Relaxed structures: Pnma YCrO3(100) on Fd-3m C(100)

1 cell of YCrO3(100) on 6 of C(100), with [001] along [011]; the film is strained by +0.3% and −3.7% in the plane and +1.7% along its normal. The learned potential PET-MAD placed the film on the substrate, for up to three pairs of terminations. DFT then relaxed up to 6 Å on each side of the interface, with the rest of the substrate held and the rest of the film rigid, and the same atoms of each slab alone.

The interface (96 C, 14 Cr, 12 H, 42 O and 14 Y atoms), relaxed in r2SCAN+rVV10:
178
Lattice="5.0329 0 0 0 7.5494 0 0 0 48" pbc="T T F"
H 2.271 1.26 6.843
H 4.787 1.26 6.843
H 2.271 3.776 6.843
H 4.787 3.776 6.843
H 2.271 6.293 6.843
H 4.787 6.293 6.843
H 1.155 1.255 7.608
H 3.671 1.255 7.608
H 1.155 3.772 7.608
H 3.671 3.772 7.608
H 1.155 6.288 7.608
H 3.671 6.288 7.608
C 0.148 1.259 7.86
C 2.665 1.259 7.86
C 0.148 3.775 7.86
C 2.665 3.775 7.86
C 0.148 6.292 7.86
C 2.665 6.292 7.86
C 2.511 0.001 8.695
C 5.028 0.001 8.695
C 2.511 2.517 8.695
C 5.028 2.517 8.695
C 2.511 5.034 8.695
C 5.028 5.034 8.695
C 1.256 0 9.594
C 3.773 0 9.594
C 1.256 2.517 9.594
C 3.773 2.517 9.594
C 1.256 5.033 9.594
C 3.773 5.033 9.594
C 1.259 1.258 10.477
C 3.775 1.258 10.477
C 1.259 3.775 10.477
C 3.775 3.775 10.477
C 1.259 6.291 10.477
C 3.775 6.291 10.477
C 0 1.258 11.365
C 2.516 1.258 11.365
C 0 3.774 11.365
C 2.516 3.774 11.365
C 0 6.291 11.365
C 2.516 6.291 11.365
C 0 0 12.251
C 2.517 0 12.251
C 0 2.517 12.251
C 2.517 2.517 12.251
C 0 5.033 12.251
C 2.517 5.033 12.251
C 1.258 0 13.141
C 3.775 0 13.141
C 1.258 2.517 13.141
C 3.775 2.517 13.141
C 1.258 5.033 13.141
C 3.775 5.033 13.141
C 1.258 1.258 14.031
C 3.775 1.258 14.031
C 1.258 3.775 14.031
C 3.775 3.775 14.031
C 1.258 6.291 14.031
C 3.775 6.291 14.031
C 0 1.258 14.92
C 2.517 1.258 14.92
C 0 3.775 14.92
C 2.517 3.775 14.92
C 0 6.291 14.92
C 2.517 6.291 14.92
C 0 0 15.81
C 2.517 0 15.81
C 0 2.517 15.81
C 2.517 2.517 15.81
C 0 5.033 15.81
C 2.517 5.033 15.81
C 1.258 0 16.7
C 3.775 0 16.7
C 1.258 2.517 16.7
C 3.775 2.517 16.7
C 1.258 5.033 16.7
C 3.775 5.033 16.7
C 1.249 1.267 17.595
C 3.785 1.268 17.591
C 1.249 3.766 17.595
C 3.785 3.766 17.591
C 1.244 6.291 17.581
C 3.783 6.291 17.582
C 2.523 1.279 18.434
C 2.523 3.754 18.434
C 2.513 6.291 18.411
C 5.029 1.268 18.543
C 5.029 3.764 18.543
C 5.028 6.292 18.529
C 2.51 0.025 19.24
C 2.51 5.008 19.24
C 2.523 2.517 19.339
C 0.002 0.003 19.456
C 5.026 2.516 19.504
C 0.002 5.03 19.456
C 1.355 0.008 20.235
C 1.355 5.024 20.234
C 3.698 0.018 20.272
C 1.333 2.517 20.319
C 3.699 5.015 20.271
C 3.688 2.516 20.371
C 3.211 6.291 20.824
C 1.8 6.291 20.961
C 1.676 1.218 21.103
C 1.677 3.815 21.103
C 3.333 1.212 21.183
C 3.333 3.821 21.183
O 1.053 1.033 22.363
O 1.053 3.999 22.363
Cr 4.239 0.764 23.12
Cr 4.239 4.269 23.12
O 4.504 6.291 23.159
Y 1.641 6.291 23.394
O 3.925 2.516 23.597
Y 1.73 2.517 23.905
O 2.813 0.28 24.448
O 2.813 4.753 24.449
O 0.309 0.89 25.028
O 0.309 4.142 25.028
Y 4.216 6.291 25.646
O 2.301 2.516 26.06
Cr 1.856 0.627 26.168
Cr 1.856 4.405 26.169
O 1.363 6.291 26.219
Y 4.482 2.517 26.48
O 3.442 0.201 27.235
O 3.442 4.832 27.235
O 0.908 1.039 27.825
O 0.908 3.994 27.826
Y 1.968 6.291 28.499
O 3.844 2.516 28.731
Cr 4.365 0.629 28.924
Cr 4.366 4.404 28.924
O 4.888 6.291 29.117
Y 1.731 2.516 29.349
O 2.79 0.22 30.022
O 2.791 4.813 30.02
O 0.273 1.037 30.636
O 0.275 3.995 30.635
Y 4.247 6.291 31.308
O 2.372 2.516 31.54
Cr 1.85 0.629 31.733
Cr 1.85 4.403 31.733
O 1.328 6.291 31.926
Y 4.485 2.517 32.158
O 3.424 0.218 32.832
O 3.425 4.814 32.83
O 0.908 1.039 33.443
O 0.908 3.994 33.444
Y 1.968 6.291 34.117
O 3.844 2.516 34.349
Cr 4.365 0.629 34.542
Cr 4.366 4.404 34.542
O 4.888 6.291 34.735
Y 1.731 2.516 34.967
O 2.79 0.22 35.64
O 2.791 4.813 35.639
O 0.284 1.045 36.246
O 0.285 3.987 36.245
Y 4.241 6.291 36.913
O 2.349 2.517 37.22
Cr 1.826 0.61 37.372
Cr 1.826 4.424 37.371
O 1.32 6.291 37.592
Y 4.519 2.516 37.804
O 3.432 0.249 38.373
O 3.433 4.78 38.37
O 0.869 1.035 39.081
O 0.87 3.998 39.081
Y 1.936 6.293 39.903
Cr 4.27 0.52 40.07
Cr 4.271 4.515 40.068
O 4.119 2.516 40.18
O 4.868 6.292 40.423
Y 1.92 2.517 40.537
O 2.683 0.484 41.074
O 2.685 4.551 41.072

The slab of Fd-3m C(100) alone (96 C and 12 H atoms), relaxed in r2SCAN+rVV10:
108
Lattice="5.0329 0 0 0 7.5494 0 0 0 28" pbc="T T F"
H 2.271 1.26 6.937
H 4.787 1.26 6.937
H 2.271 3.776 6.937
H 4.787 3.776 6.937
H 2.271 6.293 6.937
H 4.787 6.293 6.937
H 1.155 1.255 7.702
H 3.671 1.255 7.702
H 1.155 3.772 7.702
H 3.671 3.772 7.702
H 1.155 6.288 7.702
H 3.671 6.288 7.702
C 0.148 1.259 7.954
C 2.665 1.259 7.954
C 0.148 3.775 7.954
C 2.665 3.775 7.954
C 0.148 6.292 7.954
C 2.665 6.292 7.954
C 2.511 0.001 8.79
C 5.028 0.001 8.79
C 2.511 2.517 8.79
C 5.028 2.517 8.79
C 2.511 5.034 8.79
C 5.028 5.034 8.79
C 1.256 0 9.688
C 3.773 0 9.688
C 1.256 2.517 9.688
C 3.773 2.517 9.688
C 1.256 5.033 9.688
C 3.773 5.033 9.688
C 1.259 1.258 10.572
C 3.775 1.258 10.572
C 1.259 3.775 10.572
C 3.775 3.775 10.572
C 1.259 6.291 10.572
C 3.775 6.291 10.572
C 0 1.258 11.46
C 2.516 1.258 11.46
C 0 3.774 11.46
C 2.516 3.774 11.46
C 0 6.291 11.46
C 2.516 6.291 11.46
C 0 0 12.346
C 2.517 0 12.346
C 0 2.517 12.346
C 2.517 2.517 12.346
C 0 5.033 12.346
C 2.517 5.033 12.346
C 1.258 0 13.235
C 3.775 0 13.235
C 1.258 2.517 13.235
C 3.775 2.517 13.235
C 1.258 5.033 13.235
C 3.775 5.033 13.235
C 1.258 1.258 14.125
C 3.775 1.258 14.125
C 1.258 3.775 14.125
C 3.775 3.775 14.125
C 1.258 6.291 14.125
C 3.775 6.291 14.125
C 0 1.258 15.015
C 2.517 1.258 15.015
C 0 3.775 15.015
C 2.517 3.775 15.015
C 0 6.291 15.015
C 2.517 6.291 15.015
C 0 0 15.904
C 2.517 0 15.904
C 0 2.517 15.904
C 2.517 2.517 15.904
C 0 5.033 15.904
C 2.517 5.033 15.904
C 1.258 0 16.794
C 3.775 0 16.794
C 1.258 2.517 16.794
C 3.775 2.517 16.794
C 1.258 5.033 16.794
C 3.775 5.033 16.794
C 1.244 1.258 17.683
C 3.788 1.258 17.683
C 1.245 3.775 17.683
C 3.788 3.775 17.683
C 1.244 6.291 17.683
C 3.789 6.291 17.683
C 2.516 1.258 18.505
C 2.517 3.775 18.505
C 2.516 6.291 18.505
C 0 1.259 18.651
C 0 3.774 18.651
C 0 6.291 18.651
C 2.516 0 19.339
C 2.517 2.517 19.339
C 2.517 5.033 19.339
C 0 0.001 19.597
C 0 2.516 19.598
C 0 5.032 19.597
C 1.351 0 20.4
C 3.683 -0.001 20.4
C 1.351 2.517 20.4
C 3.682 2.516 20.4
C 1.351 5.033 20.4
C 3.683 5.033 20.4
C 1.829 1.258 21.078
C 3.204 1.258 21.078
C 1.83 3.775 21.079
C 3.204 3.775 21.078
C 1.829 6.291 21.078
C 3.204 6.291 21.079

The strained slab of Pnma YCrO3(100) alone (14 Cr, 42 O and 14 Y atoms), relaxed in r2SCAN+rVV10:
70
Lattice="5.0329 0 0 0 7.5494 0 0 0 32" pbc="T T F"
O 1.128 0.771 6.677
O 1.13 4.263 6.676
Y 1.872 6.292 7.282
O 4.027 2.518 7.378
O 4.748 6.291 7.645
Cr 4.553 0.708 7.655
Cr 4.554 4.327 7.654
Y 1.87 2.518 7.858
O 2.886 0.227 8.715
O 2.884 4.808 8.717
O 0.31 0.996 9.336
O 0.309 4.038 9.336
Y 4.27 6.292 9.962
O 2.417 2.517 10.145
Cr 1.92 0.643 10.383
Cr 1.92 4.392 10.383
O 1.4 6.292 10.539
Y 4.532 2.517 10.821
O 3.483 0.228 11.501
O 3.483 4.806 11.501
O 0.969 1.04 12.093
O 0.969 3.994 12.094
Y 2.029 6.292 12.767
O 3.905 2.517 12.999
Cr 4.426 0.63 13.191
Cr 4.427 4.404 13.192
O 4.948 6.292 13.385
Y 1.792 2.517 13.617
O 2.851 0.22 14.29
O 2.852 4.813 14.288
O 0.334 1.038 14.904
O 0.336 3.996 14.903
Y 4.308 6.292 15.576
O 2.433 2.517 15.808
Cr 1.911 0.63 16.001
Cr 1.911 4.404 16.001
O 1.388 6.292 16.194
Y 4.546 2.517 16.426
O 3.485 0.219 17.1
O 3.486 4.814 17.098
O 0.969 1.04 17.711
O 0.969 3.994 17.712
Y 2.029 6.292 18.385
O 3.905 2.517 18.617
Cr 4.426 0.63 18.81
Cr 4.427 4.404 18.81
O 4.948 6.292 19.003
Y 1.792 2.517 19.235
O 2.851 0.22 19.908
O 2.852 4.813 19.906
O 0.345 1.046 20.514
O 0.346 3.988 20.513
Y 4.301 6.292 21.181
O 2.41 2.518 21.488
Cr 1.887 0.61 21.64
Cr 1.887 4.425 21.639
O 1.381 6.292 21.86
Y 4.58 2.517 22.072
O 3.493 0.25 22.641
O 3.494 4.781 22.638
O 0.929 1.036 23.349
O 0.93 3.999 23.349
Y 1.997 6.293 24.171
Cr 4.331 0.52 24.338
Cr 4.332 4.515 24.336
O 4.18 2.517 24.448
O 4.929 6.293 24.691
Y 1.981 2.518 24.805
O 2.743 0.485 25.342
O 2.746 4.552 25.34
